Relaxed structures from a DFT study of these cases:
- a single Rh adatom on bare α-Al2O3(0001)
- a 2-atom Rh cluster on bare α-Al2O3(0001)
- a 3-atom Rh cluster on bare α-Al2O3(0001)
- a 4-atom Rh cluster on bare α-Al2O3(0001)
- a 5-atom Rh cluster on bare α-Al2O3(0001)
- a 6-atom Rh cluster on bare α-Al2O3(0001)

They can include metastable forms and reference structures, such as a clean host or a free molecule. Learned potentials proposed many of the starting structures, and made any amorphous part.

A slab (Al56O84Rh6, net moment 6 μB), relaxed in PBEsol with the first 35 atoms held:
146
Lattice="12.5758 0 0 -6.2879 10.891 0 0 0 25.3" pbc="T T F"
Al 0.001 0 2
Al 8.085 1.556 2
Al 3.594 3.112 2
Al -0.897 4.668 2
Al 7.187 6.224 2
Al 2.696 7.78 2
Al -1.796 9.336 2
O 11.002 0.59 2.137
O 1.299 1.069 2.137
O 3.871 1.453 2.137
O 6.511 2.146 2.137
O 9.383 2.625 2.137
O -0.621 3.009 2.137
O 2.019 3.702 2.137
O 4.892 4.181 2.137
O 7.464 4.565 2.137
O -2.472 5.258 2.137
O 0.401 5.737 2.137
O 2.972 6.121 2.137
O 5.612 6.814 2.137
O -4.091 7.293 2.137
O -1.519 7.677 2.137
O 1.121 8.369 2.137
O 3.994 8.848 2.137
O 6.565 9.233 2.137
O -3.37 9.925 2.137
O -0.498 10.404 2.137
O 2.074 10.789 2.137
Al 5.39 1.038 3.002
Al 0.899 2.593 3.002
Al 8.984 4.149 3.002
Al 4.492 5.705 3.002
Al 0.001 7.261 3.002
Al -4.49 8.817 3.002
Al 3.594 10.373 3.002
Al 2.697 0.521 3.296
Al 10.782 2.075 3.286
Al 6.289 3.633 3.299
Al 1.799 5.188 3.295
Al -2.696 6.743 3.291
Al 5.389 8.293 3.298
Al 0.897 9.852 3.299
O 4.28 0.067 4.301
O 6.808 0.555 4.323
O 9.586 0.923 4.292
O -0.218 1.606 4.284
O 2.309 2.108 4.293
O 5.114 2.489 4.307
O 7.859 3.182 4.292
O 10.375 3.662 4.262
O 0.626 4.039 4.263
O 3.384 4.737 4.297
O 5.885 5.229 4.292
O 8.687 5.607 4.287
O -1.112 6.295 4.271
O 1.406 6.786 4.294
O 4.198 7.166 4.314
O 6.965 7.842 4.292
O -3.096 8.344 4.289
O -0.278 8.721 4.291
O 2.478 9.399 4.303
O 4.997 9.89 4.288
O -4.77 10.263 4.286
Al -0.892 4.661 5.118
Al 8.089 1.578 5.203
Al 3.601 3.115 5.203
Al 7.172 6.221 5.19
Al 2.679 7.78 5.227
Al -1.791 9.339 5.185
Al -6.27 10.883 5.182
Al 3.594 10.355 5.54
Al 5.399 1.043 5.624
Al 0.921 2.581 5.615
Al 8.966 4.153 5.614
Al 4.489 5.704 5.61
Al 0.003 7.263 5.625
Al -4.493 8.823 5.592
O 9.19 2.505 6.446
O -0.616 3.226 6.405
O -2.281 5.153 6.405
O 0.23 5.611 6.438
O -1.538 7.911 6.441
O 11.145 0.46 6.485
O 1.102 0.946 6.476
O 3.883 1.658 6.52
O 6.71 2.033 6.534
O 2.218 3.594 6.464
O 4.713 4.103 6.537
O 7.467 4.793 6.501
O 2.967 6.332 6.531
O 5.774 6.701 6.515
O 8.294 7.201 6.493
O 1.297 8.238 6.517
O 3.797 8.794 6.542
O 6.581 9.428 6.497
O -3.217 9.799 6.541
O -0.673 10.315 6.518
O 8.474 0.063 6.634
Al 10.796 2.101 7.338
Al -2.683 6.725 7.331
Al 1.783 5.166 7.435
Al 2.672 0.542 7.535
Al 5.373 8.287 7.529
Al 6.323 3.645 7.56
Al 0.876 9.823 7.574
Al -0.885 4.67 7.67
Al 3.56 3.104 7.811
Al 7.201 6.201 7.798
Al -1.789 9.323 7.788
Al -6.284 10.888 7.779
Al 8.105 1.631 7.856
Al 2.604 7.735 7.877
Al 3.542 10.365 8.312
O -2.057 3.564 8.468
O -1.272 6.252 8.459
O -0.39 1.573 8.557
O 0.636 4.164 8.551
O 8.763 5.775 8.639
O 5.14 9.795 8.606
O 6.981 0.472 8.682
O 9.673 1.181 8.686
O 2.418 2.013 8.659
O 5.112 2.709 8.677
O 7.766 3.164 8.704
O 3.145 4.644 8.676
O 6.083 5.119 8.697
Al 4.487 5.689 8.749
O 1.439 6.608 8.741
O 4.18 7.352 8.669
O 6.782 7.728 8.663
O -2.92 8.176 8.684
Al -4.507 8.825 8.731
O -0.299 8.899 8.662
O 2.264 9.282 8.694
O -4.786 10.493 8.69
O -2.214 10.847 8.671
Al 5.383 1.034 8.782
Al 0.889 2.543 9.316
Al 9.083 4.149 9.344
Al -0.106 7.315 9.342
Rh -2.498 6.462 10.237
Rh 10.928 2.347 10.252
Rh 0.727 5.102 10.414
Rh -1.749 4.494 11.409
Rh 0.285 3.079 11.654
Rh -0.535 6.71 11.738

A slab (Al56O84Rh6, net moment 6 μB), relaxed in rev-vdW-DF2 with the first 35 atoms held:
146
Lattice="12.5758 0 0 -6.2879 10.891 0 0 0 25.3" pbc="T T F"
Al 0.001 0 2
Al 8.085 1.556 2
Al 3.594 3.112 2
Al -0.897 4.668 2
Al 7.187 6.224 2
Al 2.696 7.78 2
Al -1.796 9.336 2
O 11.002 0.59 2.137
O 1.299 1.069 2.137
O 3.871 1.453 2.137
O 6.511 2.146 2.137
O 9.383 2.625 2.137
O -0.621 3.009 2.137
O 2.019 3.702 2.137
O 4.892 4.181 2.137
O 7.464 4.565 2.137
O -2.472 5.258 2.137
O 0.401 5.737 2.137
O 2.972 6.121 2.137
O 5.612 6.814 2.137
O -4.091 7.293 2.137
O -1.519 7.677 2.137
O 1.121 8.369 2.137
O 3.994 8.848 2.137
O 6.565 9.233 2.137
O -3.37 9.925 2.137
O -0.498 10.404 2.137
O 2.074 10.789 2.137
Al 5.39 1.038 3.002
Al 0.899 2.593 3.002
Al 8.984 4.149 3.002
Al 4.492 5.705 3.002
Al 0.001 7.261 3.002
Al -4.49 8.817 3.002
Al 3.594 10.373 3.002
Al 2.697 0.52 3.304
Al 10.782 2.075 3.294
Al 6.288 3.633 3.306
Al 1.8 5.188 3.302
Al -2.696 6.744 3.298
Al 5.389 8.294 3.306
Al 0.897 9.853 3.307
O 4.28 0.066 4.307
O 6.809 0.556 4.331
O 9.586 0.924 4.303
O -0.218 1.607 4.293
O 2.308 2.11 4.302
O 5.114 2.489 4.314
O 7.86 3.181 4.302
O 10.377 3.662 4.273
O 0.623 4.041 4.273
O 3.384 4.735 4.306
O 5.887 5.228 4.302
O 8.688 5.607 4.296
O -1.113 6.292 4.28
O 1.406 6.785 4.302
O 4.199 7.166 4.321
O 6.965 7.843 4.301
O -3.095 8.344 4.298
O -0.279 8.72 4.299
O 2.477 9.399 4.314
O 4.995 9.89 4.298
O -4.771 10.265 4.295
Al -0.893 4.661 5.135
Al 8.089 1.577 5.215
Al 3.602 3.114 5.213
Al 7.173 6.224 5.2
Al 2.681 7.778 5.234
Al -1.792 9.34 5.195
Al -6.274 10.883 5.192
Al 5.398 1.043 5.642
Al 0.921 2.582 5.629
Al 8.966 4.153 5.627
Al 4.49 5.703 5.632
Al 0.002 7.264 5.637
Al -4.493 8.825 5.615
Al 3.591 10.355 5.569
O -0.616 3.226 6.431
O -2.284 5.151 6.433
O 11.148 0.466 6.503
O 1.106 0.947 6.495
O 3.88 1.659 6.533
O 6.71 2.037 6.548
O 9.194 2.507 6.469
O 2.216 3.598 6.486
O 7.466 4.79 6.522
O 0.228 5.614 6.463
O 2.964 6.33 6.545
O 5.779 6.706 6.529
O 8.298 7.196 6.507
O -1.538 7.907 6.463
O 1.295 8.242 6.532
O 6.573 9.431 6.51
O -3.209 9.81 6.549
O -0.672 10.312 6.529
O 8.459 0.066 6.647
O 4.715 4.095 6.55
O 3.8 8.783 6.558
Al 10.797 2.102 7.365
Al -2.685 6.726 7.357
Al 2.676 0.541 7.547
Al 1.784 5.167 7.455
Al 5.377 8.287 7.539
Al 6.317 3.645 7.572
Al 0.872 9.826 7.582
Al -0.886 4.672 7.701
Al 3.565 3.104 7.83
Al 7.2 6.205 7.817
Al -1.795 9.328 7.805
Al -6.281 10.888 7.795
Al 8.097 1.627 7.87
Al 2.612 7.734 7.886
Al 3.542 10.363 8.425
O -2.053 3.565 8.516
O -1.276 6.249 8.506
O -0.389 1.568 8.589
O 0.635 4.167 8.592
O 5.146 9.793 8.639
O 6.975 0.474 8.713
O 9.661 1.183 8.718
O 2.422 2.013 8.682
O 5.111 2.704 8.707
O 7.761 3.16 8.728
O 3.154 4.644 8.707
O 6.077 5.124 8.723
O 8.758 5.776 8.67
O 4.181 7.349 8.698
O 6.786 7.731 8.693
O -2.927 8.188 8.711
O -0.303 8.899 8.678
O 2.257 9.274 8.724
O -4.785 10.488 8.716
O -2.209 10.851 8.701
O 1.446 6.616 8.758
Al 5.382 1.034 8.889
Al 4.487 5.692 8.872
Al -4.511 8.825 8.874
Al 0.892 2.537 9.339
Al 9.071 4.15 9.363
Al -0.095 7.321 9.36
Rh 10.922 2.341 10.328
Rh -2.505 6.478 10.308
Rh 0.763 5.106 10.482
Rh -1.745 4.499 11.497
Rh 0.316 3.06 11.713
Rh -0.509 6.753 11.788

A slab (Al56O84Rh6, net moment 6 μB), relaxed in PBEsol with the first 35 atoms held:
146
Lattice="12.5758 0 0 -6.2879 10.891 0 0 0 25.3" pbc="T T F"
Al 0.001 0 2
Al 8.085 1.556 2
Al 3.594 3.112 2
Al -0.897 4.668 2
Al 7.187 6.224 2
Al 2.696 7.78 2
Al -1.796 9.336 2
O 11.002 0.59 2.137
O 1.299 1.069 2.137
O 3.871 1.453 2.137
O 6.511 2.146 2.137
O 9.383 2.625 2.137
O -0.621 3.009 2.137
O 2.019 3.702 2.137
O 4.892 4.181 2.137
O 7.464 4.565 2.137
O -2.472 5.258 2.137
O 0.401 5.737 2.137
O 2.972 6.121 2.137
O 5.612 6.814 2.137
O -4.091 7.293 2.137
O -1.519 7.677 2.137
O 1.121 8.369 2.137
O 3.994 8.848 2.137
O 6.565 9.233 2.137
O -3.37 9.925 2.137
O -0.498 10.404 2.137
O 2.074 10.789 2.137
Al 5.39 1.038 3.002
Al 0.899 2.593 3.002
Al 8.984 4.149 3.002
Al 4.492 5.705 3.002
Al 0.001 7.261 3.002
Al -4.49 8.817 3.002
Al 3.594 10.373 3.002
Al 2.697 0.521 3.299
Al 10.78 2.073 3.287
Al 6.287 3.631 3.298
Al 1.8 5.189 3.293
Al -2.695 6.743 3.29
Al 5.389 8.297 3.296
Al 0.898 9.851 3.297
O 4.268 0.062 4.312
O 6.789 0.555 4.306
O 9.593 0.925 4.288
O -0.213 1.613 4.286
O 2.305 2.111 4.303
O 5.101 2.486 4.306
O 7.858 3.176 4.291
O 10.377 3.665 4.266
O 0.625 4.041 4.265
O 3.382 4.733 4.293
O 5.887 5.226 4.289
O 8.688 5.607 4.288
O -1.112 6.298 4.27
O 1.406 6.785 4.287
O 4.208 7.161 4.295
O 6.969 7.843 4.296
O -3.096 8.345 4.294
O -0.281 8.721 4.289
O 2.485 9.403 4.289
O 5.001 9.891 4.292
O -4.771 10.267 4.295
Al -0.89 4.67 5.115
Al 0.01 0.001 5.18
Al 8.081 1.552 5.19
Al 3.594 3.123 5.209
Al 7.172 6.217 5.19
Al 2.695 7.781 5.195
Al -1.788 9.332 5.195
Al 5.382 1.042 5.618
Al 0.923 2.592 5.618
Al 8.963 4.15 5.609
Al 4.491 5.704 5.602
Al 0.018 7.269 5.626
Al -4.494 8.82 5.586
Al 3.585 10.357 5.585
O 9.184 2.502 6.437
O -0.616 3.225 6.42
O -2.283 5.153 6.413
O 0.226 5.612 6.441
O -1.528 7.905 6.45
O 11.174 0.471 6.48
O 1.101 0.963 6.501
O 3.867 1.657 6.534
O 6.683 2.037 6.521
O 2.198 3.605 6.499
O 4.708 4.097 6.525
O 7.468 4.792 6.499
O 2.986 6.331 6.499
O 5.785 6.699 6.503
O 8.306 7.203 6.504
O 1.318 8.278 6.47
O 3.815 8.766 6.51
O 6.585 9.431 6.511
O -0.689 10.314 6.521
O 8.405 0.1 6.551
O -3.234 9.779 6.578
Al 10.776 2.088 7.302
Al -2.672 6.725 7.353
Al 6.307 3.639 7.543
Al 1.788 5.215 7.486
Al 5.383 8.289 7.51
Al 0.892 9.828 7.539
Al 2.676 0.541 7.553
Al -0.897 4.675 7.655
Al 0.009 0.011 7.778
Al 8.09 1.599 7.806
Al 3.556 3.117 7.816
Al 7.203 6.198 7.797
Al 2.655 7.772 7.798
Al -1.762 9.303 7.817
O 10.48 3.555 8.447
O -1.258 6.242 8.496
O -0.406 1.584 8.609
O 0.582 4.245 8.643
O 8.767 5.758 8.644
O 1.518 6.668 8.619
O 6.798 7.736 8.645
Al -4.482 8.832 8.635
O 5.177 9.797 8.645
O 6.987 0.455 8.673
O 9.658 1.188 8.685
O 2.413 2.029 8.699
O 5.102 2.705 8.673
O 7.731 3.125 8.666
O 3.156 4.647 8.677
O 6.076 5.119 8.688
Al 4.482 5.705 8.743
O 4.204 7.375 8.654
O -2.901 8.156 8.709
O -0.258 8.865 8.653
O 2.284 9.295 8.686
Al 3.585 10.372 8.685
O -4.784 10.502 8.693
O -2.206 10.841 8.681
Al 5.391 1.033 8.754
Al 0.889 2.604 9.267
Al 9.004 4.116 9.336
Al 0.024 7.262 9.31
Rh 11 2.506 10.179
Rh -2.502 6.389 10.28
Rh -0.198 4.585 10.653
Rh 10.076 4.298 11.64
Rh -0.533 6.71 11.646
Rh -0.584 2.81 12.344

A slab (Al56O84Rh6, net moment 6 μB), relaxed in rev-vdW-DF2 with the first 35 atoms held:
146
Lattice="12.5758 0 0 -6.2879 10.891 0 0 0 25.3" pbc="T T F"
Al 0.001 0 2
Al 8.085 1.556 2
Al 3.594 3.112 2
Al -0.897 4.668 2
Al 7.187 6.224 2
Al 2.696 7.78 2
Al -1.796 9.336 2
O 11.002 0.59 2.137
O 1.299 1.069 2.137
O 3.871 1.453 2.137
O 6.511 2.146 2.137
O 9.383 2.625 2.137
O -0.621 3.009 2.137
O 2.019 3.702 2.137
O 4.892 4.181 2.137
O 7.464 4.565 2.137
O -2.472 5.258 2.137
O 0.401 5.737 2.137
O 2.972 6.121 2.137
O 5.612 6.814 2.137
O -4.091 7.293 2.137
O -1.519 7.677 2.137
O 1.121 8.369 2.137
O 3.994 8.848 2.137
O 6.565 9.233 2.137
O -3.37 9.925 2.137
O -0.498 10.404 2.137
O 2.074 10.789 2.137
Al 5.39 1.038 3.002
Al 0.899 2.593 3.002
Al 8.984 4.149 3.002
Al 4.492 5.705 3.002
Al 0.001 7.261 3.002
Al -4.49 8.817 3.002
Al 3.594 10.373 3.002
Al 2.697 0.521 3.307
Al 10.78 2.072 3.295
Al 6.287 3.631 3.306
Al 1.8 5.188 3.301
Al -2.695 6.744 3.298
Al 5.389 8.297 3.304
Al 0.898 9.852 3.305
O 4.269 0.063 4.316
O 6.789 0.555 4.311
O 9.593 0.927 4.298
O -0.214 1.614 4.296
O 2.305 2.113 4.312
O 5.103 2.488 4.313
O 7.859 3.176 4.301
O 10.38 3.665 4.279
O 0.624 4.042 4.279
O 3.38 4.731 4.303
O 5.89 5.225 4.301
O 8.689 5.606 4.298
O -1.114 6.295 4.281
O 1.406 6.784 4.297
O 4.208 7.16 4.302
O 6.969 7.845 4.306
O -3.094 8.345 4.303
O -0.282 8.72 4.298
O 2.483 9.401 4.299
O 4.999 9.89 4.301
O -4.772 10.269 4.306
Al -0.89 4.669 5.133
Al 0.006 -0.001 5.19
Al 8.079 1.551 5.2
Al 3.597 3.122 5.219
Al 7.174 6.221 5.2
Al 2.696 7.78 5.205
Al -1.789 9.334 5.205
Al 5.383 1.041 5.636
Al 0.923 2.592 5.632
Al 8.962 4.149 5.623
Al 4.492 5.703 5.623
Al 0.017 7.269 5.639
Al -4.492 8.822 5.613
Al 3.583 10.357 5.609
O -0.614 3.224 6.448
O -2.286 5.151 6.442
O 11.175 0.475 6.498
O 1.105 0.963 6.521
O 3.865 1.658 6.546
O 6.683 2.038 6.535
O 9.189 2.503 6.461
O 2.195 3.607 6.522
O 4.709 4.091 6.541
O 7.466 4.787 6.519
O 0.224 5.616 6.467
O 2.983 6.329 6.516
O 5.789 6.702 6.521
O 8.308 7.198 6.52
O -1.529 7.9 6.473
O 1.316 8.276 6.493
O 3.816 8.758 6.525
O 6.577 9.435 6.527
O -0.685 10.312 6.534
O 8.392 0.103 6.559
O -3.219 9.793 6.58
Al 10.777 2.086 7.33
Al -2.674 6.727 7.38
Al 1.789 5.215 7.508
Al 5.385 8.289 7.521
Al 0.892 9.832 7.548
Al 2.682 0.536 7.561
Al 6.304 3.635 7.554
Al -0.898 4.677 7.69
Al 0.007 0.007 7.795
Al 8.088 1.592 7.822
Al 3.563 3.116 7.833
Al 7.203 6.201 7.816
Al 2.661 7.772 7.815
Al -1.766 9.31 7.831
O 10.485 3.553 8.5
O -1.261 6.241 8.546
O -0.404 1.578 8.641
O 1.523 6.672 8.645
O 6.983 0.456 8.704
O 9.652 1.177 8.715
O 2.422 2.025 8.72
O 5.103 2.699 8.704
O 7.725 3.117 8.689
O 0.579 4.247 8.682
O 3.165 4.645 8.708
O 6.074 5.121 8.714
O 8.762 5.761 8.677
O 4.206 7.371 8.686
O 6.797 7.735 8.682
O -2.906 8.17 8.739
O -0.26 8.87 8.671
O 2.29 9.297 8.712
O 5.178 9.797 8.681
O -4.784 10.497 8.72
O -2.2 10.843 8.713
Al -4.491 8.829 8.807
Al 3.591 10.368 8.833
Al 5.392 1.033 8.866
Al 4.484 5.706 8.856
Al 0.896 2.602 9.271
Al 0.029 7.27 9.328
Al 8.99 4.116 9.353
Rh 11.002 2.491 10.251
Rh -2.516 6.41 10.359
Rh -0.182 4.577 10.761
Rh 10.02 4.295 11.696
Rh -0.502 6.755 11.696
Rh -0.62 2.802 12.46
